Relaxed surfaces of HgCd3Te4 (P-4m2)

Miller indices refer to the conventional cell with roughly a = 4.6 Å, c = 13.0 Å. A slab's termination, or an adsorbate's site, needn't be the most stable one. Unless it was free, the lattice is the bulk crystal's, which may come from another functional.

A (114) slab (15 Cd, 5 Hg and 20 Te atoms), relaxed in r2SCAN+rVV10:
40
Lattice="6.5214 0 0 0 18.4359 0 0 0 23.6083" pbc="T T F"
Te 4.872 6.906 6.947
Te 4.836 2.305 6.979
Te 4.845 11.513 6.983
Te 4.83 16.119 6.976
Cd 6.161 4.597 7.786
Hg 6.162 9.218 7.789
Cd 6.142 13.823 7.785
Cd 6.128 18.427 7.774
Cd 3.401 2.298 9.391
Hg 3.503 6.898 9.374
Cd 3.42 11.499 9.402
Cd 3.425 16.119 9.404
Te 1.781 4.615 9.53
Te 1.786 9.187 9.54
Te 1.771 13.811 9.526
Te 1.763 18.419 9.513
Te 4.97 2.282 11.783
Hg 0.096 4.595 11.804
Te 4.97 6.908 11.825
Cd 0.115 9.202 11.805
Te 4.974 11.506 11.802
Cd 0.107 13.813 11.804
Te 4.974 16.12 11.806
Cd 0.115 18.424 11.803
Te 1.786 0.003 14.068
Te 1.781 4.575 14.079
Te 1.763 9.206 14.095
Te 1.771 13.815 14.082
Hg 3.503 2.292 14.234
Cd 3.401 6.892 14.217
Cd 3.425 11.507 14.204
Cd 3.42 16.126 14.206
Cd 6.161 4.593 15.822
Cd 6.128 9.198 15.834
Cd 6.142 13.803 15.823
Hg 6.162 18.408 15.819
Te 4.836 6.884 16.63
Te 4.83 11.507 16.633
Te 4.845 16.113 16.625
Te 4.872 2.284 16.661

A (100) slab (9 Cd, 3 Hg and 12 Te atoms), relaxed in r2SCAN+rVV10 with the first 8 atoms held:
24
Lattice="4.6113 0 0 0 13.0295 0 0 0 25.9083" pbc="T T F"
Hg 0 0 11.801
Te 2.306 1.636 11.801
Cd 0 6.515 11.801
Te 2.306 8.143 11.801
Cd 2.306 3.258 14.107
Te 0 4.887 14.107
Cd 2.306 9.771 14.107
Te 0 11.394 14.107
Te 2.306 1.748 6.985
Te 2.306 8.269 6.963
Hg 0 0.454 7.807
Cd 0 6.973 7.778
Cd 2.306 3.171 9.403
Cd 2.306 9.677 9.388
Te 0 4.828 9.536
Te 0 11.325 9.547
Te 2.306 1.56 16.36
Te 2.306 8.09 16.375
Cd 0 6.427 16.513
Hg 0 12.899 16.539
Cd 2.306 3.704 18.114
Cd 2.306 10.224 18.14
Te 0 5.008 18.928
Te 0 11.521 18.972

A (113) slab (24 Cd, 8 Hg and 32 Te atoms), relaxed in r2SCAN+rVV10 with the first 22 atoms held:
64
Lattice="13.0428 0 0 3.2607 16.2929 0 0 0 24.8104" pbc="T T F"
Cd 3.261 7.814 10.77
Cd 9.782 7.814 10.77
Te 1.63 5.533 11.097
Te 8.152 5.533 11.097
Cd 3.261 3.252 11.423
Cd 9.782 3.252 11.423
Te 1.63 0.971 11.749
Te 8.152 0.971 11.749
Cd 6.521 14.983 12.075
Cd 13.043 14.983 12.075
Te 4.891 12.707 12.405
Te 11.412 12.707 12.405
Hg 6.521 10.42 12.727
Hg 13.043 10.42 12.727
Te 4.891 8.133 13.048
Te 11.412 8.133 13.048
Cd 6.521 5.856 13.378
Cd 13.043 5.856 13.378
Te 4.891 3.575 13.704
Te 11.412 3.575 13.704
Cd 6.521 1.295 14.031
Cd 13.043 1.295 14.031
Te 1.893 0.681 7.079
Te 4.496 11.814 7.591
Hg 5.198 14.407 7.573
Te 11.171 11.992 7.7
Te 4.653 7.516 8.331
Te 11.119 7.455 8.295
Hg 13.073 13.549 8.615
Cd 6.049 9.837 8.827
Cd 12.452 9.77 8.834
Te 11.161 2.939 8.985
Te 4.633 2.986 8.959
Cd 0.262 1.184 9.217
Cd 5.966 5.34 9.418
Cd 12.459 5.319 9.41
Te 7.908 14.697 9.609
Te 14.917 14.904 9.927
Cd 5.938 0.828 10.034
Hg 3.33 12.415 10.068
Hg 9.703 12.687 10.159
Te 14.667 10.126 10.458
Te 8.211 10.176 10.468
Te 8.17 15.232 14.335
Te 14.648 15.304 14.366
Cd 9.806 12.878 14.747
Cd 3.234 13.015 14.691
Hg 2.719 8.156 14.777
Te 8.342 10.439 14.925
Te 14.651 10.742 15.053
Cd 9.205 3.724 15.404
Cd 2.696 3.822 15.366
Hg 10.196 7.733 15.701
Te 7.934 6.126 15.795
Te 1.308 6.142 15.893
Cd 12.443 15.476 16.048
Cd 5.985 15.697 15.974
Cd 6.543 11.944 16.128
Te 7.878 1.566 16.485
Te 1.349 1.694 16.494
Cd 12.364 10.825 16.759
Te 4.659 13.499 17.127
Te 11.173 13.301 17.152
Te 11.529 8.538 17.881

A (201) slab (15 Cd, 5 Hg and 20 Te atoms), relaxed in r2SCAN+rVV10 with the first 16 atoms held:
40
Lattice="4.6113 0 0 0 26.4639 0 0 0 25.4469" pbc="T T F"
Cd 0 19.245 10.596
Te 2.306 20.848 10.879
Cd 2.306 9.22 11.163
Te 0 10.817 11.446
Hg 0 25.66 11.731
Te 2.306 0.807 12.016
Cd 2.306 15.637 12.299
Te 0 17.24 12.582
Cd 0 5.612 12.866
Te 2.306 7.215 13.15
Cd 2.306 22.05 13.433
Te 0 23.648 13.716
Hg 0 12.027 14.001
Te 2.306 13.638 14.286
Cd 2.306 2.003 14.569
Te 0 3.607 14.853
Te 2.306 2.02 7.271
Hg 0 0.665 7.783
Te 0 18.475 7.849
Cd 2.306 17.092 8.364
Te 2.306 8.311 8.473
Te 0 24.576 8.94
Cd 0 6.881 9.018
Te 2.306 14.584 9.58
Cd 2.306 23.212 9.552
Cd 2.306 2.813 10.023
Hg 0 13.096 10.035
Te 0 4.419 10.295
Cd 0 18.38 15.266
Te 2.306 19.993 15.338
Cd 2.306 8.647 15.718
Te 0 10.219 16.074
Cd 2.306 15.448 16.382
Hg 0 25.157 16.418
Te 2.306 0.215 16.684
Cd 0 5.574 16.843
Te 0 16.574 17.397
Cd 2.306 21.95 17.352
Te 2.306 6.708 17.802
Te 0 23.036 18.337

A (211) slab (18 Cd, 6 Hg and 24 Te atoms), relaxed in r2SCAN+rVV10 with the first 21 atoms held:
48
Lattice="10.3112 0 0 -4.1245 13.1917 0 0 0 28.1292" pbc="T T F"
Te 0 5.633 11.518
Cd 5.156 4.024 11.773
Te 3.093 9.01 12.028
Cd -2.062 7.402 12.282
Te 6.187 12.382 12.538
Cd 1.031 10.779 12.792
Te 3.093 2.583 13.045
Hg 8.249 0.967 13.301
Te 6.187 5.955 13.555
Cd 1.031 4.347 13.81
Te -1.031 9.332 14.065
Cd 4.124 7.724 14.319
Te 2.062 12.704 14.575
Cd -3.093 11.102 14.828
Te 9.28 2.905 15.082
Hg 4.124 1.29 15.338
Te 2.062 6.277 15.592
Cd 7.218 4.669 15.847
Te 5.156 9.655 16.101
Cd 0 8.047 16.356
Te -2.062 13.027 16.612
Te 4.06 11.385 8.406
Hg 10.058 0.034 8.553
Te 1.48 1.983 8.866
Te 4.042 4.987 9.271
Cd 5.824 6.923 9.61
Te -2.741 8.866 9.904
Hg 2.283 12.985 9.901
Cd -0.511 3.195 10.295
Te -0.089 11.733 10.34
Cd 2.448 6.653 10.785
Cd 5.308 10.348 10.811
Te 7.252 2.257 10.891
Hg 2.335 0.46 11.405
Cd 2.975 11.355 16.913
Te 5.316 3.075 17.133
Hg -0.1 1.595 17.525
Te 8.094 6.737 17.545
Cd 3.396 4.95 17.916
Te 1.196 9.701 18.3
Cd -1.177 11.028 18.354
Te 7.89 0.362 18.579
Cd -0.39 5.123 18.628
Cd 5.729 8.294 18.655
Te 1.347 3.261 19.26
Cd 5.552 11.83 19.483
Te 3.812 6.843 19.83
Te -2.966 10.063 20.271
